Relaxed surfaces of ScZrTc4 (P63mc)

Miller indices refer to the conventional cell with roughly a = 5.2 Å, c = 8.6 Å. A slab's termination, or an adsorbate's site, needn't be the most stable one. Unless it was free, the lattice is the bulk crystal's, which may come from another functional.

A (0001) slab (8 Sc, 32 Tc and 8 Zr atoms), relaxed in r2SCAN with the first 26 atoms held:
48
Lattice="5.2016 0 0 0 9.0094 0 0 0 32.2844" pbc="T T F"
Tc 0 0 11.821
Tc 2.601 4.505 11.821
Sc 2.601 1.502 12.354
Sc 0 6.006 12.354
Tc 0 1.549 13.972
Tc 1.259 3.73 13.972
Tc 3.943 3.73 13.972
Tc 2.601 6.054 13.972
Tc 1.342 8.235 13.972
Tc 3.86 8.235 13.972
Zr 2.601 1.502 15.578
Zr 0 6.006 15.578
Tc 0 0 16.142
Tc 2.601 4.505 16.142
Sc 0 3.003 16.676
Sc 2.601 7.508 16.676
Tc 1.342 0.775 18.293
Tc 3.86 0.775 18.293
Tc 2.601 2.955 18.293
Tc 1.259 5.279 18.293
Tc 3.943 5.279 18.293
Tc 0 7.46 18.293
Zr 0 3.003 19.899
Zr 2.601 7.508 19.899
Tc 0 0 20.463
Tc 2.601 4.505 20.463
Tc 0 8.963 7.83
Sc 0 3.028 8.17
Sc 2.601 7.461 8.166
Tc 1.371 0.804 9.62
Tc 3.831 0.804 9.62
Tc 2.601 3.025 9.61
Tc 1.296 5.226 9.618
Tc 3.905 5.226 9.618
Tc 0 7.367 9.611
Zr 0 3.004 11.249
Zr 2.601 7.505 11.261
Sc 2.601 1.496 20.989
Sc 0 6.013 21.014
Tc 0 1.494 22.636
Tc 1.234 3.703 22.639
Tc 3.968 3.703 22.639
Tc 2.601 6.173 22.669
Tc 1.289 8.293 22.668
Tc 3.912 8.293 22.668
Zr 2.601 1.489 24.047
Zr 0 6.031 24.093
Tc 2.601 4.566 24.442

A (0001) slab (4 Sc, 16 Tc and 4 Zr atoms), relaxed in r2SCAN with the first 12 atoms held:
24
Lattice="5.2016 0 0 -2.6008 4.5047 0 0 0 31.7511" pbc="T T F"
Sc 2.601 1.502 11.821
Tc 0 1.549 13.438
Tc -1.259 3.73 13.438
Tc 1.259 3.73 13.438
Zr 2.601 1.502 15.045
Tc 0 0 15.609
Sc 0 3.003 16.142
Tc 1.342 0.775 17.759
Tc 3.86 0.775 17.759
Tc 2.601 2.955 17.759
Zr 0 3.003 19.366
Tc 0 0 19.93
Sc 0 3.003 7.686
Tc 1.305 0.753 9.088
Tc 3.897 0.753 9.088
Tc 2.601 2.998 9.088
Zr 0 3.003 10.709
Tc 0 0 11.353
Sc 2.601 1.502 20.469
Tc 0 1.578 22.09
Tc -1.235 3.716 22.09
Tc 1.235 3.716 22.09
Zr 2.601 1.502 23.582
Tc 0 0 23.976

A (10-10) slab (6 Sc, 24 Tc and 6 Zr atoms), relaxed in r2SCAN:
36
Lattice="5.2016 0 0 0 8.6422 0 0 0 27.1083" pbc="T T F"
Sc 0 4.822 7.59
Tc 2.601 6.558 7.732
Zr 0 8.167 7.661
Tc 1.225 2.173 8.296
Tc 3.977 2.173 8.296
Tc 2.601 0.055 8.917
Tc 2.601 4.282 8.914
Tc 1.23 6.474 9.824
Tc 3.971 6.474 9.824
Zr 0 3.742 10.542
Sc 0 0.543 10.578
Tc 2.601 2.164 10.631
Sc 2.601 4.847 12.019
Tc 0 6.468 12.018
Zr 2.601 8.079 12.039
Tc 1.346 2.144 12.802
Tc 3.856 2.144 12.802
Tc 0 4.314 13.543
Tc 0 8.635 13.566
Tc 1.346 6.465 14.306
Tc 3.856 6.465 14.306
Sc 2.601 0.526 15.09
Tc 0 2.146 15.09
Zr 2.601 3.758 15.07
Sc 0 4.864 16.531
Tc 2.601 6.485 16.477
Zr 0 8.063 16.567
Tc 1.23 2.153 17.284
Tc 3.971 2.153 17.284
Tc 2.601 4.376 18.191
Tc 2.601 8.603 18.194
Tc 1.225 6.494 18.812
Tc 3.977 6.494 18.812
Tc 2.601 2.237 19.376
Zr 0 3.846 19.447
Sc 0 0.501 19.518

A (10-12) slab (8 Sc, 32 Tc and 8 Zr atoms), relaxed in r2SCAN with the first 18 atoms held:
48
Lattice="5.2016 0 0 0 12.4843 0 0 0 27.2261" pbc="T T F"
Sc 0 7.183 11.41
Tc 2.601 3.109 11.571
Tc 2.601 5.73 12.065
Tc 0 11.972 12.065
Tc 2.601 8.337 12.544
Zr 0 4.256 12.697
Tc 1.342 1.536 13.081
Tc 3.86 1.536 13.081
Sc 2.601 11.258 13.489
Zr 0 9.414 13.737
Tc 1.259 6.66 14.153
Tc 3.943 6.66 14.153
Sc 2.601 3.932 14.529
Tc 0 12.343 14.69
Tc 0 2.479 15.183
Tc 2.601 8.721 15.183
Tc 0 5.086 15.663
Zr 2.601 1.005 15.816
Zr 0 3.394 7.749
Tc 1.394 0.765 8.036
Tc 3.808 0.765 8.036
Sc 2.601 10.507 8.27
Tc 0 6.734 8.623
Tc 2.601 2.829 8.99
Tc 0 9.071 9.007
Tc 0 11.661 9.253
Zr 2.601 7.502 9.654
Tc 1.246 4.834 9.902
Tc 3.955 4.834 9.902
Sc 0 2.01 10.424
Zr 2.601 0.176 10.639
Tc 1.332 9.936 11.022
Tc 3.87 9.936 11.022
Tc 1.27 10.75 16.212
Tc 3.932 10.75 16.212
Sc 0 7.996 16.576
Zr 2.601 6.14 16.837
Tc 1.328 3.356 17.344
Tc 3.873 3.356 17.344
Sc 0 0.669 17.621
Tc 2.601 9.002 17.945
Tc 0 5.4 18.22
Tc 2.601 11.603 18.242
Tc 2.601 1.535 18.548
Zr 0 10.134 18.859
Tc 1.228 7.425 19.214
Tc 3.973 7.425 19.214
Sc 2.601 4.752 19.553

A (10-11) slab (6 Sc, 24 Tc and 6 Zr atoms), relaxed in r2SCAN with the first 15 atoms held:
36
Lattice="5.2016 0 0 2.6008 9.7458 0 0 0 26.6039" pbc="T T F"
Tc 2.601 4.382 11.115
Sc 2.601 7.451 11.075
Tc 2.601 1.759 11.495
Zr 5.202 5.784 11.9
Tc 5.202 8.863 11.865
Zr 5.202 0.564 12.565
Tc 1.259 3.308 13.176
Tc 3.943 3.308 13.176
Tc 2.601 5.59 13.492
Tc 3.943 7.856 13.799
Tc 6.461 7.856 13.799
Sc 2.601 0.843 14.404
Tc 5.202 2.3 15.109
Sc 5.202 5.369 15.07
Tc 2.601 9.422 15.489
Tc 5.202 3.859 7.619
Zr 2.601 7.94 8.102
Tc 5.202 1.496 8.168
Zr 2.601 2.716 8.69
Tc 3.841 5.361 9.083
Tc 6.562 5.361 9.083
Tc 5.202 7.504 9.485
Tc 1.325 0.118 9.729
Tc 3.876 0.118 9.729
Sc 5.202 2.942 10.425
Zr 2.601 3.674 15.881
Tc 2.601 6.752 15.922
Zr 5.202 8.229 16.561
Tc 1.267 1.227 17.257
Tc 3.935 1.227 17.257
Tc 5.202 3.556 17.427
Tc 3.926 5.74 17.801
Tc 6.477 5.74 17.801
Sc 2.601 8.405 18.347
Tc 2.601 0.071 18.8
Sc 2.601 3.262 18.891

A (11-20) slab (8 Sc, 32 Tc and 8 Zr atoms), relaxed in r2SCAN:
48
Lattice="8.6422 0 0 0 9.0094 0 0 0 25.3202" pbc="T T F"
Tc 6.458 0.869 7.725
Tc 2.137 8.14 7.725
Sc 0.489 1.554 8.712
Sc 4.81 7.455 8.712
Zr 3.849 1.505 8.807
Tc 6.486 3.066 8.778
Tc 2.165 5.943 8.778
Zr 8.17 7.504 8.807
Tc 4.315 4.503 8.873
Tc 8.636 4.507 8.873
Tc 6.48 0.69 9.985
Tc 2.163 3.707 9.998
Tc 6.484 5.302 9.998
Tc 2.159 8.32 9.985
Tc 0.011 0 11.339
Tc 4.332 0 11.339
Zr 8.086 3 11.342
Zr 3.764 6.009 11.342
Tc 2.151 1.632 11.366
Sc 4.882 3.012 11.353
Sc 0.56 5.998 11.353
Tc 6.472 7.377 11.366
Tc 6.484 0.771 12.658
Tc 2.163 3.734 12.663
Tc 6.484 5.276 12.663
Tc 2.163 8.238 12.658
Sc 0.56 1.493 13.967
Zr 3.764 1.504 13.978
Tc 6.472 2.872 13.954
Tc 0.011 4.504 13.981
Tc 4.332 4.505 13.981
Tc 2.151 6.137 13.954
Sc 4.882 7.516 13.967
Zr 8.086 7.505 13.978
Tc 6.484 0.797 15.322
Tc 2.159 3.815 15.335
Tc 6.48 5.194 15.335
Tc 2.163 8.212 15.322
Tc 8.636 0.002 16.448
Tc 4.315 9.007 16.448
Tc 2.165 1.438 16.542
Zr 8.17 3 16.514
Zr 3.849 6.01 16.514
Tc 6.486 7.571 16.542
Sc 4.81 2.951 16.608
Sc 0.489 6.059 16.608
Tc 2.137 3.636 17.596
Tc 6.458 5.374 17.596

A (10-13) slab (10 Sc, 40 Tc and 10 Zr atoms), relaxed in r2SCAN with the first 19 atoms held:
60
Lattice="5.2016 0 0 2.6008 16.0411 0 0 0 26.8982" pbc="T T F"
Tc 3.86 14.063 11.321
Tc 6.543 14.063 11.321
Zr 2.601 0.764 11.474
Tc 5.202 4.797 12.117
Tc 2.601 8.457 12.354
Tc 5.202 12.105 12.573
Sc 5.202 0.091 13.208
Tc 1.342 2.839 13.37
Tc 3.86 2.839 13.37
Zr 2.601 5.623 13.496
Sc 5.202 7.479 13.612
Tc 5.202 14.58 13.567
Tc 3.943 10.268 13.748
Tc 6.461 10.268 13.748
Zr 2.601 13.011 13.901
Tc 2.601 1.002 14.544
Tc 5.202 4.661 14.781
Tc 2.601 8.31 15
Sc 5.202 12.337 15.635
Tc 5.202 0.247 7.741
Tc 2.601 4.055 7.905
Sc 5.202 7.721 8.352
Tc 3.999 10.439 8.6
Tc 6.404 10.439 8.6
Tc 2.601 6.17 8.804
Zr 2.601 13.215 8.805
Sc 5.202 15.191 8.77
Tc 1.425 1.869 8.876
Tc 3.777 1.869 8.876
Zr 5.202 4.5 9.1
Tc 2.601 8.694 9.551
Tc 5.202 12.318 9.862
Tc 2.601 15.931 10.132
Sc 2.601 3.896 10.809
Tc 1.265 6.671 10.943
Tc 3.937 6.671 10.943
Tc 5.202 2.324 11.138
Zr 5.202 9.433 11.082
Sc 2.601 11.258 11.18
Zr 5.202 1.854 15.928
Tc 2.601 10.813 15.912
Tc 3.848 15.087 15.851
Tc 6.555 15.087 15.851
Sc 2.601 3.694 16.026
Tc 1.332 6.475 16.182
Tc 3.87 6.475 16.182
Zr 5.202 9.256 16.307
Tc 2.601 13.232 17.108
Tc 2.601 0.82 17.264
Tc 5.202 4.488 17.562
Sc 2.601 8.625 17.999
Tc 3.871 11.288 18.2
Tc 6.532 11.288 18.2
Tc 5.202 7.006 18.347
Zr 5.202 13.931 18.258
Sc 0 0.003 18.398
Tc 1.383 2.713 18.506
Tc 3.819 2.713 18.506
Zr 2.601 5.437 18.673
Tc 5.202 9.4 19.096

A (21-30) slab (12 Sc, 48 Tc and 12 Zr atoms), relaxed in r2SCAN:
72
Lattice="8.6422 0 0 0 13.7621 0 0 0 24.6482" pbc="T T F"
Sc 4.822 12.742 7.613
Tc 6.456 6.146 7.675
Zr 8.202 12.788 7.727
Tc 2.12 4.477 7.959
Tc 2.202 11.425 8.02
Tc 4.358 9.91 8.228
Tc 8.619 9.964 8.232
Tc 6.503 8.506 8.333
Sc 0.491 6.97 8.54
Tc 6.476 1.363 8.561
Zr 3.838 6.942 8.635
Tc 2.152 13.662 8.591
Sc 4.821 3.906 9.069
Zr 8.124 3.944 9.145
Tc 6.48 10.885 9.249
Tc 2.153 2.394 9.326
Tc 2.173 9.319 9.442
Tc 0.023 1.011 9.703
Tc 4.299 0.996 9.652
Tc 6.482 6.37 9.923
Tc 6.469 13.126 10.109
Tc 2.159 4.955 10.169
Zr 3.743 11.819 10.429
Sc 0.562 11.802 10.472
Zr 8.079 8.843 10.904
Sc 4.874 8.865 10.907
Tc 6.472 2.026 10.969
Tc 2.145 7.526 11.126
Tc 2.17 0.522 11.279
Tc 0.032 5.898 11.387
Tc 4.311 5.898 11.378
Tc 6.485 4.409 11.711
Zr 3.76 2.937 11.937
Tc 6.478 11.328 11.858
Sc 0.552 2.934 11.969
Tc 2.153 9.789 12.074
Tc 6.474 6.922 12.574
Sc 4.873 0.015 12.679
Zr 8.081 0.012 12.711
Tc 2.157 5.383 12.79
Tc 2.164 12.302 12.937
Tc 4.353 10.813 13.261
Tc 8.633 10.813 13.27
Tc 6.491 2.427 13.369
Tc 6.466 9.185 13.523
Tc 2.151 0.923 13.679
Sc 0.553 7.846 13.741
Zr 3.758 7.868 13.744
Sc 4.883 4.909 14.176
Zr 8.064 4.892 14.219
Tc 2.148 3.585 14.539
Tc 6.48 11.756 14.479
Tc 2.161 10.342 14.725
Tc 4.344 1.938 14.945
Tc 8.62 1.953 14.997
Tc 6.494 7.392 15.206
Tc 6.474 0.555 15.322
Tc 2.159 5.826 15.399
Zr 3.803 12.767 15.504
Sc 0.5 12.805 15.579
Zr 8.16 9.769 16.013
Tc 2.155 1.586 16.088
Tc 6.473 3.049 16.057
Sc 4.812 9.741 16.108
Tc 2.182 8.205 16.315
Tc 4.298 6.747 16.416
Tc 0.037 6.801 16.42
Tc 6.523 5.286 16.628
Tc 6.441 12.234 16.689
Zr 3.881 3.924 16.921
Sc 0.501 3.969 17.035
Tc 2.135 10.565 16.973

A (11-22) slab (10 Sc, 40 Tc and 10 Zr atoms), relaxed in r2SCAN with the first 22 atoms held:
60
Lattice="9.0094 0 0 0 10.0868 0 0 0 25.3132" pbc="T T F"
Tc 6.054 4.212 11.128
Tc 7.46 9.256 11.128
Zr 3.003 0.545 11.957
Zr 1.502 5.589 11.957
Tc 0 1.029 12.248
Tc 8.235 3.563 12.207
Tc 4.505 6.072 12.248
Tc 5.279 8.607 12.207
Tc 3.73 3.52 12.278
Tc 0.775 8.564 12.278
Sc 6.006 1.486 12.523
Sc 7.508 6.529 12.523
Tc 1.549 2.871 13.357
Tc 2.955 7.915 13.357
Zr 6.006 4.247 14.185
Zr 7.508 9.291 14.185
Tc 3.73 2.222 14.435
Tc 0.775 7.265 14.435
Tc 8.235 2.179 14.506
Tc 0 4.731 14.476
Tc 5.279 7.223 14.506
Tc 4.505 9.774 14.476
Zr 2.949 3.334 7.626
Zr 1.555 8.377 7.626
Tc 0.587 1.199 7.906
Tc 5.034 1.176 7.946
Tc 3.917 6.242 7.906
Tc 8.48 6.22 7.946
Tc 0.082 3.516 7.96
Sc 6.072 4.179 8.032
Tc 4.422 8.56 7.96
Sc 7.442 9.223 8.032
Tc 2.878 0.539 8.815
Tc 1.627 5.582 8.815
Zr 7.47 1.902 9.761
Zr 6.044 6.946 9.761
Tc 4.52 2.419 9.969
Tc 8.241 4.836 10.031
Tc 3.781 4.927 9.972
Tc 8.994 7.463 9.969
Tc 5.273 9.879 10.031
Tc 0.724 9.971 9.972
Sc 1.505 2.85 10.314
Sc 3 7.894 10.314
Sc 1.515 0.14 14.707
Sc 2.99 5.183 14.707
Tc 6.082 1.47 15.714
Tc 7.432 6.514 15.714
Zr 1.521 2.88 16.371
Zr 2.983 7.923 16.371
Tc 8.264 0.801 16.616
Tc 4.416 3.257 16.578
Tc 5.25 5.844 16.616
Tc 0.089 8.301 16.578
Tc 3.6 0.75 16.749
Tc 0.905 5.794 16.749
Sc 7.437 3.778 16.964
Sc 6.077 8.821 16.964
Tc 1.487 0.271 17.546
Tc 3.017 5.314 17.546

A (20-21) slab (10 Sc, 40 Tc and 10 Zr atoms), relaxed in r2SCAN with the first 23 atoms held:
60
Lattice="5.2016 0 0 2.6008 17.8618 0 0 0 25.5345" pbc="T T F"
Sc 2.601 2.814 11.046
Tc 1.342 0.014 11.068
Tc 3.86 0.014 11.068
Tc 2.601 8.927 11.137
Tc 2.601 15.599 11.275
Tc 5.202 4.391 11.408
Zr 5.202 10.493 11.496
Tc 3.943 13.304 11.477
Tc 6.461 13.304 11.477
Zr 2.601 5.933 11.859
Tc 5.202 1.919 12.365
Sc 5.202 15.737 12.862
Tc 1.342 8.377 13.247
Tc 3.86 8.377 13.247
Sc 2.601 11.177 13.226
Tc 2.601 17.29 13.317
Tc 5.202 6.1 13.454
Tc 5.202 12.754 13.587
Zr 2.601 0.994 13.675
Tc 1.342 3.805 13.657
Tc 3.86 3.805 13.657
Zr 2.601 14.296 14.039
Tc 5.202 10.282 14.544
Zr 5.201 7.189 7.754
Tc 2.601 3.044 8.178
Sc 2.601 16.996 8.601
Tc 3.962 9.475 8.898
Tc 6.444 9.476 8.898
Sc 5.202 12.263 8.888
Tc 2.601 0.752 9.047
Tc 2.6 7.184 9.093
Tc 1.247 4.947 9.228
Tc 3.955 4.947 9.228
Zr 5.202 2.258 9.383
Tc 2.601 13.914 9.429
Zr 5.202 15.494 9.776
Tc 2.601 11.381 10.028
Sc 5.201 7.372 10.735
Sc 2.6 6.234 15.023
Sc 5.202 1.717 15.384
Tc 3.825 16.776 15.438
Tc 6.578 16.776 15.438
Tc 5.201 7.778 15.552
Tc 2.601 3.285 15.744
Tc 5.201 14.447 15.753
Zr 2.6 9.367 15.852
Tc 3.914 12.158 15.86
Tc 6.488 12.158 15.859
Zr 5.201 4.794 16.317
Tc 2.601 0.87 16.83
Sc 2.6 14.5 17.209
Tc 5.202 16.214 17.419
Tc 1.358 7.191 17.484
Tc 3.844 7.191 17.483
Sc 5.201 9.989 17.541
Tc 2.6 4.834 17.667
Tc 2.6 11.454 17.683
Zr 2.602 17.816 17.941
Tc 1.152 2.653 17.972
Tc 4.051 2.653 17.972

A (20-23) slab (12 Sc, 48 Tc and 12 Zr atoms), relaxed in r2SCAN with the first 30 atoms held:
72
Lattice="5.2016 0 0 2.6008 21.9404 0 0 0 26.3278" pbc="T T F"
Tc 2.601 4.042 11.016
Sc 5.202 21.148 11.049
Zr 2.601 14.105 11.26
Tc 1.259 6.213 11.73
Tc 3.943 6.213 11.73
Tc 2.601 17.139 11.787
Tc 2.601 19.803 11.903
Tc 5.202 0.511 12.007
Tc 3.86 11.437 12.064
Tc 6.543 11.437 12.064
Sc 5.202 3.537 12.527
Zr 5.202 18.434 12.739
Sc 5.202 8.791 12.823
Tc 5.202 13.624 12.79
Zr 2.601 1.747 13.034
Tc 3.86 15.796 13.505
Tc 6.543 15.796 13.505
Tc 2.601 4.781 13.561
Tc 2.601 7.446 13.678
Tc 2.601 10.094 13.782
Tc 3.943 21.02 13.838
Tc 6.461 21.02 13.838
Sc 2.601 13.12 14.302
Zr 5.202 6.076 14.513
Tc 5.202 1.267 14.565
Sc 2.601 18.374 14.597
Zr 5.202 11.33 14.809
Tc 1.342 3.438 15.279
Tc 3.86 3.438 15.279
Tc 5.202 14.364 15.336
Sc 5.202 2.07 7.63
Zr 5.202 16.842 7.96
Tc 2.601 0.743 8.379
Tc 5.205 20.329 8.359
Tc 2.601 3.251 8.523
Tc 3.814 14.273 8.67
Tc 6.589 14.274 8.67
Sc 2.601 6.359 9.074
Sc 2.601 11.574 9.261
Tc 2.601 16.48 9.263
Zr 2.601 21.197 9.255
Zr 5.202 4.524 9.581
Tc 3.965 18.589 9.892
Tc 6.438 18.589 9.892
Tc 5.201 7.699 10.076
Tc 5.202 12.856 10.095
Tc 5.202 10.19 10.188
Tc 1.252 1.853 10.312
Tc 3.95 1.853 10.312
Sc 5.202 15.873 10.809
Zr 2.601 8.869 11.055
Tc 5.202 19.668 15.512
Tc 5.202 17.01 15.572
Tc 1.261 8.644 15.692
Tc 3.941 8.644 15.692
Sc 2.601 0.748 16.039
Tc 2.601 10.779 16.291
Zr 2.601 15.638 16.308
Sc 2.601 6.026 16.354
Zr 2.601 20.866 16.681
Tc 3.855 12.931 16.896
Tc 6.549 12.931 16.896
Tc 5.202 6.949 17.136
Tc 5.202 1.965 17.212
Tc 5.202 4.545 17.188
Tc 3.749 18.224 17.303
Tc 6.654 18.224 17.303
Sc 5.202 10.328 17.688
Tc 5.202 20.364 17.866
Zr 2.601 3.185 17.993
Tc 1.374 0.593 18.693
Tc 3.828 0.594 18.693

A (11-21) slab (10 Sc, 40 Tc and 10 Zr atoms), relaxed in r2SCAN with the first 21 atoms held:
60
Lattice="9.0094 0 0 4.5047 9.0251 0 0 0 27.4126" pbc="T T F"
Zr 3.003 2.108 11.659
Tc 9.009 2.649 11.821
Sc 6.006 3.159 11.975
Tc 5.279 0.207 12.402
Tc 10.559 4.708 12.441
Tc 0.775 0.183 12.481
Zr 6.006 6.246 12.904
Tc 9.009 6.786 13.067
Sc 12.013 7.297 13.22
Tc 3.73 4.345 13.647
Tc 8.235 4.321 13.726
Tc 7.46 8.846 13.686
Zr 7.508 1.359 14.149
Tc 4.505 1.899 14.312
Sc 1.502 2.41 14.466
Tc 6.054 3.958 14.932
Tc 5.279 8.483 14.892
Tc 9.784 8.459 14.971
Zr 10.511 5.497 15.395
Tc 4.505 6.037 15.557
Sc 7.508 6.548 15.711
Tc 0.901 1.469 7.7
Zr 6.163 7.806 8.072
Tc 9.113 8.316 8.17
Sc 12.117 8.759 8.295
Tc 3.129 1.324 8.737
Tc 4.01 5.808 8.835
Tc 8.521 6.151 8.922
Zr 7.486 2.892 9.233
Tc 4.492 3.314 9.303
Sc 10.602 3.897 9.387
Tc 5.358 0.919 9.888
Tc 0.775 0.963 9.926
Tc 6.145 5.437 9.918
Zr 10.603 7.024 10.458
Tc 4.546 7.555 10.554
Sc 7.576 8.076 10.777
Tc 8.267 5.068 11.088
Tc 7.434 0.586 11.204
Tc 3.723 5.04 11.23
Tc 8.31 3.612 16.142
Tc 3.742 3.587 16.236
Tc 11.914 8.061 16.172
Zr 3.037 0.591 16.64
Tc 9.065 1.163 16.805
Sc 6.048 1.68 16.891
Tc 5.262 7.704 17.441
Tc 9.845 7.645 17.478
Tc 1.617 3.172 17.585
Tc 9.051 5.201 17.947
Zr 6.096 4.745 17.951
Sc 3.035 5.718 18.232
Tc 3.833 2.77 18.664
Tc 7.62 7.302 18.652
Tc 8.199 2.713 18.776
Tc 4.513 0.421 19.008
Zr 12.061 8.959 18.969
Sc 1.626 0.813 19.452
Tc 5.444 7.001 19.619
Tc 6.128 2.529 19.656

A (11-23) slab (12 Sc, 48 Tc and 12 Zr atoms), relaxed in r2SCAN with the first 29 atoms held:
72
Lattice="9.0094 0 0 4.5047 11.6432 0 0 0 26.5519" pbc="T T F"
Sc 3.003 6.818 11.212
Tc 6.054 3.068 11.33
Tc 9.784 8.918 11.299
Tc 5.279 8.862 11.361
Zr 7.508 10.954 11.441
Tc 4.505 11.372 11.819
Sc 6.006 0.125 12.177
Tc 3.73 2.169 12.326
Tc 8.235 2.225 12.265
Tc 7.46 8.018 12.295
Zr 10.511 4.261 12.407
Tc 4.505 4.679 12.785
Sc 7.508 5.075 13.142
Tc 5.279 7.175 13.23
Tc 1.549 1.325 13.261
Tc 9.784 7.119 13.291
Zr 12.013 9.211 13.372
Tc 9.009 9.63 13.75
Sc 6.006 10.025 14.107
Tc 3.73 0.482 14.195
Tc 2.955 6.276 14.226
Tc 8.235 0.426 14.257
Zr 6.006 2.518 14.337
Tc 9.009 2.937 14.715
Sc 3.003 3.332 15.072
Tc 5.279 5.376 15.222
Tc 9.784 5.432 15.16
Tc 10.559 11.226 15.191
Zr 7.508 7.468 15.302
Tc 1.005 0.647 7.593
Zr 3.045 2.846 7.841
Tc 9.316 2.885 8.171
Sc 6.165 3.66 8.416
Tc 7.63 11.564 8.514
Tc 8.508 5.656 8.61
Tc 3.98 5.772 8.694
Zr 10.574 7.858 8.678
Tc 4.526 8.207 9.025
Sc 7.474 8.662 9.239
Tc 5.236 10.645 9.293
Tc 10.647 4.867 9.352
Tc 9.725 10.673 9.373
Zr 7.598 1.002 9.577
Tc 4.599 1.474 9.864
Sc 1.539 1.842 10.3
Tc 3.799 3.988 10.325
Tc 11.902 9.763 10.301
Tc 8.265 3.9 10.377
Zr 6.053 6.043 10.52
Tc 9.008 6.498 10.808
Tc 4.555 7.862 15.737
Sc 10.56 8.248 15.965
Tc 12.833 10.397 16.107
Tc 8.279 10.308 16.163
Zr 1.552 0.767 16.268
Tc 7.391 4.498 16.251
Tc 4.572 1.137 16.709
Sc 7.556 1.661 17.035
Tc 5.28 3.662 17.109
Tc 9.794 3.576 17.195
Zr 2.997 5.664 17.222
Tc 6.15 9.379 17.258
Tc 9.173 6.026 17.487
Tc 3.2 2.702 17.972
Sc 6.119 6.464 17.988
Tc 8.33 8.578 18.003
Zr 10.632 10.591 18.031
Tc 3.668 8.447 18.077
Tc 4.633 11.125 18.258
Tc 1.087 1.898 18.849
Tc 10.587 7.902 18.813
Sc 7.585 11.405 18.813
